Relaxed crystal structures

Mn2Ni2SbAs (P-4m2), relaxed in r2SCAN:
{"group": "P-4m2", "cell": {"a": 4.072, "c": 5.744}, "sites": [["Sb", "1a", 0, 0, 0], ["As", "1c", 0.5, 0.5, 0.5], ["Mn", "1b", 0.5, 0.5, 0], ["Mn", "1d", 0, 0, 0.5], ["Ni", "2g", 0, 0.5, 0.2643]]}

Mn3Ni3SbAs2 (I-4m2), relaxed in r2SCAN:
{"group": "I-4m2", "cell": {"a": 4.041, "c": 17.064}, "sites": [["Sb", "2a", 0, 0, 0], ["As", "4e", 0, 0, 0.3319], ["Mn", "2b", 0, 0, 0.5], ["Mn", "4e", 0, 0, 0.1713], ["Ni", "4f", 0, 0.5, 0.0897], ["Ni", "2d", 0, 0.5, 0.75]]}

Mn3Ni3SbAs2 (Imm2), relaxed in r2SCAN:
{"group": "Imm2", "cell": {"a": 4.038, "b": 12.076, "c": 5.717}, "sites": [["Sb", "2a", 0, 0, 0], ["As", "4d", 0, 0.3326, 0.0036], ["Mn", "2a", 0, 0, 0.4964], ["Mn", "4d", 0, 0.331, 0.5091], ["Ni", "4d", 0, 0.1713, 0.26], ["Ni", "2b", 0, 0.5, 0.2367]]}

Mn3Ni3SbAs2 (P-62m), relaxed in r2SCAN:
{"group": "P-62m", "cell": {"a": 6.25, "c": 3.902}, "sites": [["Mn", "3g", 0.5539, 0, 0.5], ["Ni", "3f", 0.2601, 0, 0], ["As", "2c", "1/3", "2/3", 0], ["Sb", "1b", 0, 0, 0.5]]}

Mn3Ni3SbAs2 (P3m1), relaxed in r2SCAN:
{"group": "P3m1", "cell": {"a": 4.033, "c": 9.891}, "sites": [["Sb", "1a", 0, 0, 0], ["As", "1c", "2/3", "1/3", 0.3348], ["As", "1b", "1/3", "2/3", 0.6615], ["Ni", "1a", 0, 0, 0.2584], ["Ni", "1c", "2/3", "1/3", 0.5788], ["Ni", "1b", "1/3", "2/3", 0.906], ["Mn", "1a", 0, 0, 0.503], ["Mn", "1c", "2/3", "1/3", 0.8217], ["Mn", "1b", "1/3", "2/3", 0.1737]]}
